Relaxed surfaces of RuPt2 (P63/mmc)

Miller indices refer to the conventional cell with roughly a = 2.7 Å, c = 13.5 Å. A slab's termination, or an adsorbate's site, needn't be the most stable one. Unless it was free, the lattice is the bulk crystal's, which may come from another functional.

A (0001) slab (4 Pt and 2 Ru atoms), relaxed in r2SCAN+rVV10:
6
Lattice="2.7467 0 0 -1.3734 2.3787 0 0 0 25.4459" pbc="T T F"
Pt 0 1.586 7.2
Ru 0 0 9.403
Pt 0 1.586 11.545
Pt 1.373 0.793 13.901
Ru 0 0 16.043
Pt 1.373 0.793 18.246
